Relaxed structures from a DFT study of Ta at the coincidence interface of Mo(110) with Si-terminated 3C-SiC(111)

They can include metastable forms and reference structures, such as a clean host or a free molecule. Learned potentials proposed many of the starting structures, and made any amorphous part.

A periodic cell (C40Mo69Si40Ta), relaxed in r2SCAN with the first 32 atoms held:
150
Lattice="-2.7286 7.7175 0 -10.9142 0 0 0.1092 -0.5503 23.1472" pbc="T T T"
Si -10.949 0.038 20.033
Si -5.492 0.038 20.033
Si -10.917 6.227 20.016
Si -5.46 6.227 20.016
Si -8.182 1.572 20.094
Si -2.725 1.572 20.094
Si -10.912 3.148 20.081
Si -5.455 3.148 20.081
Si -8.202 4.701 20.083
Si -2.745 4.701 20.083
C -7.278 0.025 20.551
C -1.821 0.025 20.551
C -10.006 4.699 20.576
C -4.549 4.699 20.576
C -12.711 6.24 20.667
C -7.254 6.24 20.667
C -10.028 1.592 20.796
C -4.571 1.592 20.796
C -7.26 3.145 20.77
C -1.803 3.145 20.77
Mo -10.318 -0.107 22.623
Mo -4.861 -0.107 22.623
Mo -8.581 2.448 22.64
Mo -3.124 2.448 22.64
Mo -12.339 5.031 22.587
Mo -6.882 5.031 22.587
Mo -7.63 -0.115 22.688
Mo -2.173 -0.115 22.688
Mo -11.343 2.441 22.689
Mo -5.886 2.441 22.689
Mo -9.587 5.02 22.696
Mo -4.13 5.02 22.696
Mo -9.606 1.712 1.719
Mo -6.869 1.728 1.682
Mo -4.147 1.712 1.72
Mo -1.412 1.728 1.684
Mo -10.549 4.278 1.672
Mo -7.814 4.297 1.71
Mo -5.09 4.277 1.673
Mo -2.358 4.298 1.713
Mo -11.458 6.847 1.713
Mo -5.997 6.848 1.716
Mo -8.696 6.865 1.723
Mo -3.241 6.865 1.723
Mo -10.539 0.431 3.928
Mo -7.804 0.425 3.94
Mo -5.077 0.428 3.923
Mo -2.346 0.426 3.95
Mo -11.444 3.002 3.926
Mo -8.709 3.005 3.914
Mo -5.981 3.002 3.928
Mo -3.25 3.002 3.918
Mo -12.34 5.567 3.93
Mo -9.617 5.582 3.938
Mo -6.879 5.57 3.926
Mo -4.16 5.585 3.946
Mo -9.65 1.732 6.137
Mo -6.89 1.729 6.123
Mo -10.508 4.282 6.149
Mo -5.05 4.28 6.146
Mo -11.452 6.861 6.126
Mo -8.695 6.851 6.137
Mo -5.989 6.869 6.143
Mo -4.183 1.725 6.153
Mo -1.436 1.724 6.151
Mo -7.798 4.279 6.153
Mo -2.341 4.279 6.162
Mo -3.249 6.859 6.154
Mo -7.892 0.486 8.255
Mo -10.598 0.404 8.428
Mo -5.14 0.406 8.408
Mo -2.44 0.466 8.378
Mo -11.397 2.984 8.418
Mo -8.715 3.003 8.41
Mo -5.945 2.974 8.418
Mo -3.261 3.008 8.416
Mo -12.265 5.505 8.403
Mo -6.82 5.483 8.39
Mo -9.548 5.621 8.405
Mo -4.1 5.62 8.41
Ta -7.172 -0.08 10.605
Mo -1.65 -0.059 10.639
Mo -9.945 1.62 10.623
Mo -4.498 1.643 10.627
Mo -7.349 3.223 10.633
Mo -1.89 3.176 10.636
Mo -10.184 4.61 10.612
Mo -4.754 4.62 10.61
Mo -12.972 6.228 10.645
Mo -7.435 6.293 10.649
Si -8.238 1.601 12.529
Si -2.768 1.583 12.528
Si -10.99 3.124 12.527
Si -5.536 3.128 12.528
Si -8.27 4.697 12.519
Si -2.82 4.671 12.533
Si -11.002 6.195 12.532
Si -5.514 6.225 12.522
Si -10.953 0.05 12.565
Si -5.48 0.058 12.568
C -7.324 0.045 13.13
C -10.05 1.593 13.148
C -4.588 1.601 13.15
C -7.336 3.142 13.15
C -1.861 0.048 13.162
C -1.874 3.131 13.153
C -10.069 4.665 13.152
C -4.616 4.669 13.153
C -12.793 6.21 13.174
C -7.32 6.224 13.167
Si -7.315 0.044 15.034
Si -1.858 0.045 15.05
Si -10.043 1.593 15.045
Si -4.584 1.596 15.045
Si -7.321 3.135 15.04
Si -1.862 3.132 15.044
Si -10.046 4.673 15.043
Si -4.591 4.675 15.044
Si -7.308 6.217 15.05
Si -12.771 6.213 15.055
C -9.123 0.051 15.638
C -3.667 0.054 15.642
C -6.402 1.589 15.642
C -11.854 4.667 15.645
C -6.398 4.669 15.646
C -9.122 6.218 15.64
C -3.667 6.217 15.649
C -0.943 1.59 15.651
C -9.129 3.134 15.653
C -3.672 3.137 15.653
Si -9.112 0.05 17.54
Si -3.656 0.05 17.542
Si -11.844 4.672 17.545
Si -6.388 4.673 17.545
Si -9.117 6.216 17.547
Si -6.395 1.592 17.554
Si -0.937 1.593 17.558
Si -9.121 3.138 17.562
Si -3.664 3.139 17.563
Si -3.661 6.215 17.552
C -10.914 0.051 18.143
C -5.459 0.051 18.142
C -10.935 6.218 18.114
C -5.479 6.218 18.116
C -8.213 1.604 18.174
C -2.756 1.604 18.175
C -10.936 3.123 18.172
C -5.48 3.122 18.171
C -8.186 4.674 18.163
C -2.728 4.673 18.165

A periodic cell (C40Mo69Si40Ta), relaxed in r2SCAN with the first 32 atoms held:
150
Lattice="-2.7286 7.7175 0 -10.9142 0 0 0.1092 -0.5503 23.1472" pbc="T T T"
Si -10.949 0.038 20.033
Si -5.492 0.038 20.033
Si -10.917 6.227 20.016
Si -5.46 6.227 20.016
Si -8.182 1.572 20.094
Si -2.725 1.572 20.094
Si -10.912 3.148 20.081
Si -5.455 3.148 20.081
Si -8.202 4.701 20.083
Si -2.745 4.701 20.083
C -7.278 0.025 20.551
C -1.821 0.025 20.551
C -10.006 4.699 20.576
C -4.549 4.699 20.576
C -12.711 6.24 20.667
C -7.254 6.24 20.667
C -10.028 1.592 20.796
C -4.571 1.592 20.796
C -7.26 3.145 20.77
C -1.803 3.145 20.77
Mo -10.318 -0.107 22.623
Mo -4.861 -0.107 22.623
Mo -8.581 2.448 22.64
Mo -3.124 2.448 22.64
Mo -12.339 5.031 22.587
Mo -6.882 5.031 22.587
Mo -7.63 -0.115 22.688
Mo -2.173 -0.115 22.688
Mo -11.343 2.441 22.689
Mo -5.886 2.441 22.689
Mo -9.587 5.02 22.696
Mo -4.13 5.02 22.696
Mo -9.604 1.709 1.721
Mo -6.869 1.724 1.685
Mo -4.148 1.708 1.721
Mo -1.412 1.724 1.683
Mo -10.548 4.275 1.673
Mo -7.815 4.294 1.713
Mo -5.091 4.275 1.674
Mo -2.359 4.292 1.713
Mo -11.458 6.843 1.712
Mo -5.999 6.843 1.716
Mo -8.698 6.863 1.724
Mo -3.239 6.863 1.722
Mo -10.536 0.422 3.926
Mo -5.077 0.423 3.926
Mo -2.345 0.418 3.947
Mo -11.441 2.995 3.928
Mo -8.709 2.998 3.917
Mo -5.985 2.995 3.926
Mo -3.247 2.996 3.915
Mo -12.339 5.564 3.929
Mo -9.618 5.579 3.942
Mo -6.883 5.563 3.928
Mo -4.161 5.574 3.944
Mo -7.803 0.422 3.951
Mo -6.896 1.702 6.132
Mo -1.433 1.713 6.137
Mo -10.51 4.274 6.145
Mo -5.047 4.282 6.135
Mo -8.705 6.844 6.146
Mo -11.449 6.856 6.141
Mo -5.983 6.86 6.133
Mo -9.643 1.719 6.151
Mo -4.184 1.719 6.151
Mo -7.797 4.269 6.162
Mo -2.336 4.272 6.154
Mo -3.244 6.851 6.152
Mo -10.604 0.399 8.426
Mo -5.113 0.356 8.415
Mo -7.901 0.451 8.36
Mo -2.423 0.468 8.36
Mo -11.398 2.976 8.417
Mo -8.734 2.989 8.414
Ta -5.941 2.955 8.444
Mo -3.225 2.996 8.411
Mo -12.275 5.485 8.394
Mo -6.823 5.511 8.391
Mo -9.564 5.607 8.406
Mo -4.099 5.613 8.409
Mo -7.12 -0.058 10.62
Mo -1.668 -0.085 10.629
Mo -9.963 1.633 10.63
Mo -4.485 1.617 10.625
Mo -1.884 3.199 10.641
Mo -10.22 4.625 10.606
Mo -4.729 4.613 10.618
Mo -12.914 6.275 10.639
Mo -7.377 3.232 10.669
Mo -7.484 6.254 10.657
Si -8.232 1.591 12.526
Si -2.774 1.588 12.523
Si -10.989 3.136 12.532
Si -5.534 3.133 12.531
Si -8.278 4.69 12.54
Si -2.812 4.692 12.525
Si -10.981 6.234 12.519
Si -5.529 6.227 12.52
Si -10.962 0.06 12.562
Si -5.505 0.063 12.562
C -10.052 1.601 13.143
C -4.594 1.601 13.144
C -1.877 3.14 13.147
C -4.614 4.678 13.148
C -7.325 0.056 13.16
C -1.87 0.052 13.158
C -7.334 3.141 13.157
C -10.076 4.681 13.153
C -12.785 6.229 13.165
C -7.332 6.229 13.167
Si -1.86 0.049 15.047
Si -7.317 0.05 15.048
Si -10.045 1.598 15.042
Si -4.587 1.598 15.042
Si -7.321 3.137 15.043
Si -1.865 3.137 15.039
Si -10.051 4.681 15.044
Si -4.591 4.68 15.04
Si -12.769 6.221 15.048
Si -7.312 6.221 15.05
C -9.126 0.058 15.642
C -3.669 0.057 15.642
C -6.402 1.594 15.65
C -0.946 1.594 15.647
C -3.674 3.14 15.65
C -11.858 4.672 15.644
C -6.399 4.673 15.644
C -9.124 6.222 15.647
C -3.666 6.221 15.645
C -9.132 3.14 15.651
Si -9.114 0.053 17.541
Si -3.657 0.053 17.541
Si -11.847 4.675 17.544
Si -6.388 4.675 17.544
Si -3.661 6.217 17.549
Si -6.395 1.595 17.557
Si -0.939 1.595 17.556
Si -9.123 3.141 17.561
Si -3.665 3.141 17.561
Si -9.118 6.217 17.55
C -10.916 0.053 18.143
C -5.459 0.053 18.144
C -10.937 6.22 18.115
C -5.479 6.221 18.115
C -8.214 1.606 18.175
C -2.757 1.606 18.175
C -10.938 3.125 18.172
C -5.48 3.125 18.172
C -8.186 4.675 18.164
C -2.73 4.675 18.164

A slab (C40Mo69Si40Ta, net moment 2 μB), relaxed in r2SCAN with the first 32 atoms held:
150
Lattice="-2.7286 7.7175 0 -10.9142 0 0 0 0 34.14" pbc="T T F"
Si -5.492 0.038 13.994
Si -0.035 0.038 13.994
Si -10.912 3.148 14.042
Si -5.455 3.148 14.042
Si -8.202 4.701 14.045
Si -2.745 4.701 14.045
Si -10.917 6.227 13.978
Si -5.46 6.227 13.978
Si -8.182 1.572 14.055
Si -2.725 1.572 14.055
C -7.278 0.025 14.513
C -1.821 0.025 14.513
C -10.006 4.699 14.537
C -4.549 4.699 14.537
C -12.711 6.24 14.628
C -7.254 6.24 14.628
C -7.26 3.145 14.731
C -1.803 3.145 14.731
C -10.028 1.592 14.758
C -4.571 1.592 14.758
Mo -12.339 5.031 16.548
Mo -6.882 5.031 16.548
Mo -11.343 2.441 16.65
Mo -8.581 2.448 16.601
Mo -5.886 2.441 16.65
Mo -3.124 2.448 16.601
Mo -13.046 7.61 16.584
Mo -10.358 7.602 16.65
Mo -7.589 7.61 16.584
Mo -4.901 7.602 16.65
Mo -9.587 5.02 16.657
Mo -4.13 5.02 16.657
Si -5.511 0.048 6.503
Si -0.054 0.048 6.503
Si -8.242 1.587 6.505
Si -2.785 1.587 6.505
Si -10.969 3.136 6.502
Si -5.512 3.136 6.502
Si -8.239 4.677 6.501
Si -2.781 4.677 6.501
Si -10.966 6.224 6.502
Si -5.509 6.224 6.502
C -7.318 0.047 7.099
C -1.861 0.047 7.099
C -10.051 1.594 7.1
C -4.594 1.594 7.099
C -7.324 3.131 7.096
C -1.866 3.131 7.096
C -10.049 4.68 7.096
C -4.592 4.68 7.096
C -12.775 6.221 7.095
C -7.318 6.221 7.095
Si -7.311 0.047 8.999
Si -1.854 0.047 8.999
Si -10.044 1.594 9.001
Si -4.587 1.594 9.001
Si -7.317 3.132 8.998
Si -1.86 3.132 8.998
Si -10.041 4.679 8.997
Si -4.584 4.679 8.997
Si -12.766 6.221 8.997
Si -7.309 6.221 8.997
C -9.122 0.054 9.606
C -3.665 0.054 9.606
C -6.401 1.59 9.62
C -0.944 1.59 9.62
C -9.128 3.137 9.62
C -3.671 3.137 9.62
C -11.852 4.671 9.606
C -6.395 4.671 9.606
C -9.117 6.221 9.612
C -3.66 6.221 9.612
Si -3.654 0.05 11.498
Si -9.112 0.05 11.498
Si -6.394 1.593 11.516
Si -0.937 1.593 11.516
Si -9.121 3.14 11.52
Si -3.664 3.14 11.52
Si -11.844 4.674 11.501
Si -6.387 4.675 11.501
Si -9.115 6.217 11.507
Si -3.658 6.217 11.507
C -10.913 0.053 12.111
C -5.456 0.053 12.111
C -8.213 1.605 12.144
C -2.756 1.604 12.143
C -10.936 3.124 12.139
C -5.479 3.124 12.139
C -8.185 4.675 12.132
C -2.728 4.674 12.132
C -10.934 6.219 12.082
C -5.477 6.219 12.082
Mo -9.497 1.159 18.834
Mo -6.762 1.177 18.795
Mo -4.041 1.158 18.834
Mo -1.302 1.176 18.792
Mo -10.442 3.724 18.786
Mo -7.707 3.745 18.822
Mo -4.988 3.725 18.783
Mo -2.249 3.744 18.822
Mo -11.347 6.299 18.824
Mo -8.592 6.311 18.837
Mo -5.892 6.299 18.825
Mo -3.133 6.31 18.837
Mo -8.605 2.448 21.033
Mo -5.871 2.447 21.038
Mo -3.148 2.448 21.015
Mo -11.336 2.45 21.038
Mo -12.232 5.015 21.045
Mo -6.784 5.018 21.032
Mo -13.15 7.593 21.028
Mo -7.701 7.596 21.041
Mo -9.516 5.034 21.053
Mo -4.055 5.027 21.052
Mo -10.421 7.582 21.06
Mo -4.968 7.589 21.06
Mo -6.783 1.142 23.274
Mo -9.52 1.151 23.261
Mo -4.062 1.152 23.276
Mo -1.333 1.163 23.253
Mo -7.69 3.744 23.26
Mo -4.96 3.73 23.257
Mo -2.234 3.743 23.275
Mo -10.425 3.753 23.278
Mo -11.335 6.313 23.287
Mo -8.603 6.299 23.288
Mo -5.882 6.31 23.257
Mo -3.142 6.302 23.259
Ta -8.604 2.446 25.479
Mo -5.873 2.442 25.498
Mo -3.147 2.446 25.519
Mo -11.336 2.452 25.498
Mo -12.254 5.028 25.546
Mo -9.53 5.046 25.532
Mo -6.795 5.028 25.513
Mo -4.064 5.024 25.485
Mo -13.143 7.583 25.512
Mo -10.408 7.566 25.532
Mo -7.685 7.582 25.546
Mo -4.959 7.586 25.486
Mo -1.292 1.118 27.638
Mo -9.63 1.207 27.649
Mo -3.997 1.176 27.583
Mo -6.812 1.293 27.576
Mo -10.4 3.597 27.574
Mo -7.578 3.683 27.65
Mo -2.299 3.717 27.583
Mo -5.005 3.772 27.638
Mo -5.766 6.287 27.641
Mo -3.258 6.323 27.64

A slab (C40Mo69Si40Ta, net moment 2 μB), relaxed in r2SCAN with the first 32 atoms held:
150
Lattice="-2.7286 7.7175 0 -10.9142 0 0 0 0 34.14" pbc="T T F"
Si -5.492 0.038 13.994
Si -0.035 0.038 13.994
Si -10.912 3.148 14.042
Si -5.455 3.148 14.042
Si -8.202 4.701 14.045
Si -2.745 4.701 14.045
Si -10.917 6.227 13.978
Si -5.46 6.227 13.978
Si -8.182 1.572 14.055
Si -2.725 1.572 14.055
C -7.278 0.025 14.513
C -1.821 0.025 14.513
C -10.006 4.699 14.537
C -4.549 4.699 14.537
C -12.711 6.24 14.628
C -7.254 6.24 14.628
C -7.26 3.145 14.731
C -1.803 3.145 14.731
C -10.028 1.592 14.758
C -4.571 1.592 14.758
Mo -12.339 5.031 16.548
Mo -6.882 5.031 16.548
Mo -11.343 2.441 16.65
Mo -8.581 2.448 16.601
Mo -5.886 2.441 16.65
Mo -3.124 2.448 16.601
Mo -13.046 7.61 16.584
Mo -10.358 7.602 16.65
Mo -7.589 7.61 16.584
Mo -4.901 7.602 16.65
Mo -9.587 5.02 16.657
Mo -4.13 5.02 16.657
Si -5.511 0.049 6.502
Si -0.054 0.049 6.502
Si -8.242 1.587 6.505
Si -2.785 1.587 6.505
Si -10.969 3.136 6.501
Si -5.512 3.136 6.501
Si -8.239 4.677 6.5
Si -2.781 4.677 6.5
Si -10.966 6.224 6.502
Si -5.509 6.224 6.502
C -7.318 0.047 7.098
C -1.861 0.047 7.098
C -10.051 1.594 7.099
C -4.594 1.594 7.099
C -7.324 3.131 7.096
C -1.866 3.131 7.096
C -10.049 4.68 7.095
C -4.592 4.68 7.095
C -12.775 6.221 7.094
C -7.318 6.221 7.094
Si -7.311 0.047 8.998
Si -1.854 0.047 8.998
Si -10.044 1.594 9.001
Si -4.587 1.594 9.001
Si -7.317 3.132 8.998
Si -1.86 3.132 8.998
Si -10.041 4.679 8.997
Si -4.584 4.679 8.997
Si -12.766 6.221 8.996
Si -7.309 6.221 8.996
C -9.122 0.054 9.605
C -3.665 0.054 9.605
C -6.401 1.59 9.619
C -0.944 1.59 9.619
C -9.128 3.138 9.62
C -3.671 3.137 9.62
C -11.852 4.671 9.606
C -6.395 4.671 9.606
C -9.117 6.221 9.611
C -3.66 6.221 9.611
Si -9.112 0.05 11.498
Si -3.654 0.05 11.498
Si -6.394 1.593 11.516
Si -0.937 1.593 11.516
Si -9.121 3.14 11.52
Si -3.664 3.14 11.52
Si -11.844 4.675 11.501
Si -6.387 4.675 11.5
Si -9.115 6.217 11.507
Si -3.658 6.217 11.507
C -10.913 0.053 12.111
C -5.456 0.053 12.111
C -8.213 1.605 12.144
C -2.756 1.604 12.143
C -10.936 3.124 12.139
C -5.48 3.124 12.139
C -8.185 4.675 12.132
C -2.728 4.675 12.132
C -10.934 6.219 12.082
C -5.477 6.219 12.082
Mo -9.497 1.16 18.833
Mo -6.761 1.179 18.795
Mo -4.041 1.16 18.833
Mo -1.302 1.177 18.793
Mo -10.44 3.726 18.785
Mo -7.707 3.746 18.819
Mo -4.986 3.728 18.783
Mo -2.248 3.745 18.823
Mo -11.346 6.299 18.823
Mo -8.591 6.314 18.837
Mo -5.892 6.3 18.828
Mo -3.131 6.313 18.839
Mo -11.333 2.45 21.04
Mo -8.604 2.451 21.037
Mo -5.873 2.453 21.037
Mo -3.149 2.452 21.014
Mo -12.228 5.014 21.045
Mo -6.782 5.024 21.032
Mo -13.148 7.592 21.026
Mo -7.704 7.602 21.041
Mo -9.511 5.035 21.054
Mo -4.051 5.028 21.051
Mo -10.423 7.584 21.06
Mo -4.967 7.593 21.056
Mo -1.323 1.175 23.239
Mo -5.888 6.301 23.242
Mo -6.789 1.15 23.276
Mo -9.51 1.165 23.278
Mo -4.07 1.16 23.275
Mo -7.695 3.733 23.277
Mo -4.966 3.729 23.255
Mo -2.226 3.748 23.273
Mo -10.419 3.753 23.281
Mo -11.329 6.318 23.286
Mo -8.607 6.298 23.292
Mo -3.135 6.301 23.254
Mo -5.897 2.442 25.501
Mo -11.314 2.459 25.503
Mo -8.601 2.45 25.475
Mo -3.151 2.471 25.519
Mo -9.525 5.024 25.525
Mo -6.795 5.023 25.516
Mo -4.06 5.004 25.486
Mo -13.125 7.589 25.515
Mo -10.415 7.591 25.531
Mo -7.713 7.578 25.547
Ta -4.957 7.588 25.48
Mo -12.238 5.035 25.55
Mo -9.608 1.219 27.629
Mo -3.999 1.189 27.574
Mo -6.828 1.297 27.579
Mo -10.39 3.606 27.573
Mo -7.609 3.667 27.621
Mo -2.281 3.724 27.589
Mo -3.253 6.323 27.648
Mo -1.282 1.134 27.662
Mo -4.999 3.781 27.652
Mo -5.764 6.252 27.675

A slab (C40Mo69Si40Ta, net moment 2 μB), relaxed in r2SCAN with the first 32 atoms held:
150
Lattice="-2.7286 7.7175 0 -10.9142 0 0 0 0 34.14" pbc="T T F"
Si -5.492 0.038 13.994
Si -0.035 0.038 13.994
Si -10.912 3.148 14.042
Si -5.455 3.148 14.042
Si -8.202 4.701 14.045
Si -2.745 4.701 14.045
Si -10.917 6.227 13.978
Si -5.46 6.227 13.978
Si -8.182 1.572 14.055
Si -2.725 1.572 14.055
C -7.278 0.025 14.513
C -1.821 0.025 14.513
C -10.006 4.699 14.537
C -4.549 4.699 14.537
C -12.711 6.24 14.628
C -7.254 6.24 14.628
C -7.26 3.145 14.731
C -1.803 3.145 14.731
C -10.028 1.592 14.758
C -4.571 1.592 14.758
Mo -12.339 5.031 16.548
Mo -6.882 5.031 16.548
Mo -11.343 2.441 16.65
Mo -8.581 2.448 16.601
Mo -5.886 2.441 16.65
Mo -3.124 2.448 16.601
Mo -13.046 7.61 16.584
Mo -10.358 7.602 16.65
Mo -7.589 7.61 16.584
Mo -4.901 7.602 16.65
Mo -9.587 5.02 16.657
Mo -4.13 5.02 16.657
Si -5.511 0.049 6.503
Si -0.053 0.049 6.503
Si -8.242 1.587 6.505
Si -2.785 1.587 6.505
Si -10.969 3.136 6.502
Si -5.512 3.136 6.501
Si -8.239 4.677 6.501
Si -2.781 4.677 6.501
Si -10.966 6.224 6.502
Si -5.509 6.224 6.502
C -7.318 0.047 7.099
C -1.861 0.047 7.099
C -10.051 1.594 7.1
C -4.594 1.594 7.099
C -7.324 3.131 7.096
C -1.866 3.131 7.096
C -10.049 4.68 7.096
C -4.592 4.68 7.096
C -12.775 6.221 7.095
C -7.318 6.221 7.095
Si -7.311 0.047 8.999
Si -1.854 0.047 8.999
Si -10.044 1.594 9.001
Si -4.587 1.594 9.001
Si -7.317 3.132 8.998
Si -1.86 3.132 8.998
Si -10.041 4.679 8.997
Si -4.584 4.679 8.997
Si -12.766 6.221 8.997
Si -7.309 6.221 8.996
C -9.122 0.054 9.606
C -3.665 0.054 9.606
C -6.401 1.59 9.62
C -0.944 1.59 9.62
C -9.128 3.138 9.62
C -3.671 3.137 9.62
C -11.852 4.671 9.606
C -6.395 4.671 9.606
C -9.117 6.221 9.612
C -3.66 6.221 9.612
Si -9.112 0.05 11.498
Si -3.654 0.05 11.498
Si -6.395 1.593 11.516
Si -0.937 1.593 11.516
Si -9.121 3.14 11.52
Si -3.664 3.14 11.52
Si -11.844 4.675 11.501
Si -6.387 4.675 11.501
Si -9.115 6.217 11.507
Si -3.658 6.217 11.507
C -10.913 0.053 12.111
C -5.456 0.053 12.111
C -8.213 1.605 12.144
C -2.756 1.604 12.143
C -10.936 3.124 12.139
C -5.479 3.124 12.139
C -8.185 4.675 12.132
C -2.728 4.674 12.132
C -10.934 6.219 12.082
C -5.477 6.219 12.082
Mo -9.497 1.16 18.831
Mo -6.761 1.178 18.794
Mo -4.041 1.159 18.834
Mo -1.302 1.178 18.791
Mo -10.441 3.725 18.786
Mo -7.707 3.745 18.821
Mo -4.986 3.726 18.782
Mo -2.248 3.746 18.822
Mo -11.345 6.299 18.823
Mo -8.591 6.312 18.835
Mo -5.893 6.299 18.828
Mo -3.131 6.312 18.838
Mo -3.147 2.45 21.015
Mo -11.334 2.451 21.037
Mo -8.601 2.451 21.037
Mo -5.872 2.451 21.039
Mo -12.231 5.014 21.046
Mo -6.781 5.023 21.029
Mo -13.148 7.595 21.023
Mo -7.703 7.602 21.044
Mo -9.512 5.035 21.052
Mo -4.052 5.028 21.054
Mo -10.423 7.583 21.057
Mo -4.966 7.59 21.061
Mo -9.514 1.162 23.274
Mo -6.784 1.151 23.278
Mo -4.062 1.156 23.276
Mo -1.327 1.165 23.25
Mo -7.694 3.736 23.271
Mo -4.962 3.731 23.253
Mo -2.226 3.743 23.275
Mo -10.419 3.751 23.275
Mo -11.332 6.32 23.284
Mo -8.601 6.299 23.287
Mo -5.884 6.312 23.253
Mo -3.139 6.301 23.261
Mo -5.892 2.442 25.487
Mo -11.314 2.452 25.488
Mo -8.6 2.451 25.469
Mo -3.149 2.455 25.523
Mo -12.238 5.033 25.544
Mo -9.523 5.031 25.511
Mo -6.788 5.024 25.513
Mo -4.06 5.033 25.472
Mo -13.135 7.592 25.501
Mo -10.412 7.586 25.518
Mo -7.692 7.582 25.537
Mo -4.955 7.592 25.479
Mo -1.276 1.116 27.633
Mo -9.608 1.208 27.614
Mo -3.999 1.157 27.572
Mo -6.811 1.301 27.564
Mo -10.387 3.598 27.561
Mo -7.662 3.685 27.605
Mo -2.254 3.725 27.58
Mo -5.792 6.317 27.632
Mo -3.249 6.327 27.634
Ta -4.981 3.769 27.707

A slab (C40Mo70Si40Ta, net moment 0.9 μB), relaxed in r2SCAN with the first 32 atoms held:
151
Lattice="-2.7286 7.7175 0 -10.9142 0 0 0 0 34.14" pbc="T T F"
Si -5.492 0.038 13.994
Si -0.035 0.038 13.994
Si -10.912 3.148 14.042
Si -5.455 3.148 14.042
Si -8.202 4.701 14.045
Si -2.745 4.701 14.045
Si -10.917 6.227 13.978
Si -5.46 6.227 13.978
Si -8.182 1.572 14.055
Si -2.725 1.572 14.055
C -7.278 0.025 14.513
C -1.821 0.025 14.513
C -10.006 4.699 14.537
C -4.549 4.699 14.537
C -12.711 6.24 14.628
C -7.254 6.24 14.628
C -7.26 3.145 14.731
C -1.803 3.145 14.731
C -10.028 1.592 14.758
C -4.571 1.592 14.758
Mo -12.339 5.031 16.548
Mo -6.882 5.031 16.548
Mo -11.343 2.441 16.65
Mo -8.581 2.448 16.601
Mo -5.886 2.441 16.65
Mo -3.124 2.448 16.601
Mo -13.046 7.61 16.584
Mo -10.358 7.602 16.65
Mo -7.589 7.61 16.584
Mo -4.901 7.602 16.65
Mo -9.587 5.02 16.657
Mo -4.13 5.02 16.657
Ta -9.802 1.698 5.183
Si -7.477 1.666 6.058
Si -11.048 3.315 6.448
Si -8.289 4.515 6.386
Si -2.852 7.664 6.388
Si -5.447 0.048 6.534
Si -2.754 1.585 6.516
Si -2.777 4.696 6.504
Si -5.523 6.185 6.467
Si -5.488 3.082 6.58
Si -10.949 6.306 6.559
C -7.332 6.15 6.996
C -1.879 0.01 7.085
C -7.223 0.061 7.109
C -10.131 1.618 7.077
C -1.885 3.159 7.105
C -10.076 4.738 7.138
C -4.573 4.667 7.059
C -12.772 6.232 7.11
C -4.524 1.573 7.16
C -7.232 3.158 7.2
Si -7.32 6.197 8.948
Si -1.86 0.033 8.989
Si -7.295 0.067 8.99
Si -10.052 1.603 8.985
Si -4.567 1.584 9.035
Si -7.307 3.125 9.024
Si -1.863 3.144 9.011
Si -10.047 4.699 9.01
Si -4.588 4.669 8.991
Si -12.768 6.224 9.004
C -3.665 0.027 9.599
C -9.121 0.068 9.584
C -6.388 1.588 9.645
C -0.949 1.588 9.602
C -9.137 3.138 9.612
C -3.668 3.141 9.632
C -11.857 4.677 9.621
C -6.392 4.675 9.606
C -9.113 6.229 9.607
C -3.662 6.215 9.605
Si -3.655 0.037 11.495
Si -9.111 0.057 11.49
Si -6.391 1.59 11.526
Si -0.939 1.592 11.509
Si -9.126 3.138 11.517
Si -3.664 3.142 11.528
Si -11.846 4.677 11.508
Si -6.386 4.679 11.499
Si -9.109 6.22 11.502
Si -3.659 6.214 11.507
C -10.914 0.052 12.105
C -5.452 0.05 12.116
C -8.214 1.606 12.143
C -2.757 1.6 12.136
C -10.94 3.122 12.139
C -5.48 3.126 12.141
C -8.186 4.674 12.126
C -2.728 4.676 12.137
C -10.933 6.224 12.076
C -5.474 6.217 12.086
Mo -9.497 1.16 18.832
Mo -6.761 1.178 18.795
Mo -4.041 1.159 18.834
Mo -1.302 1.177 18.792
Mo -10.442 3.725 18.786
Mo -7.707 3.745 18.821
Mo -4.986 3.726 18.782
Mo -2.249 3.745 18.822
Mo -11.346 6.299 18.824
Mo -8.592 6.312 18.837
Mo -5.893 6.299 18.827
Mo -3.132 6.312 18.839
Mo -8.604 2.45 21.036
Mo -11.334 2.451 21.037
Mo -5.872 2.45 21.037
Mo -3.147 2.45 21.014
Mo -12.229 5.015 21.045
Mo -6.783 5.022 21.029
Mo -13.149 7.593 21.026
Mo -7.703 7.6 21.042
Mo -9.512 5.035 21.052
Mo -4.053 5.028 21.051
Mo -10.423 7.584 21.06
Mo -4.968 7.592 21.059
Mo -1.328 1.166 23.25
Mo -6.786 1.148 23.275
Mo -9.514 1.165 23.275
Mo -4.065 1.155 23.276
Mo -7.694 3.735 23.273
Mo -4.963 3.732 23.254
Mo -2.229 3.745 23.274
Mo -10.42 3.751 23.279
Mo -11.332 6.318 23.285
Mo -8.604 6.298 23.287
Mo -5.883 6.311 23.254
Mo -3.139 6.305 23.256
Mo -8.603 2.449 25.471
Mo -5.891 2.444 25.494
Mo -3.146 2.449 25.511
Mo -11.316 2.456 25.494
Mo -12.246 5.034 25.541
Mo -9.524 5.027 25.523
Mo -6.797 5.028 25.504
Mo -4.064 5.026 25.478
Mo -13.139 7.589 25.504
Mo -10.412 7.59 25.523
Mo -7.691 7.583 25.541
Mo -4.957 7.59 25.479
Mo -1.293 1.12 27.63
Mo -9.601 1.226 27.611
Mo -4.001 1.183 27.568
Mo -6.818 1.295 27.571
Mo -10.392 3.602 27.568
Mo -7.604 3.672 27.613
Mo -2.292 3.716 27.568
Mo -5.002 3.777 27.63
Mo -5.764 6.287 27.634
Mo -3.257 6.33 27.633
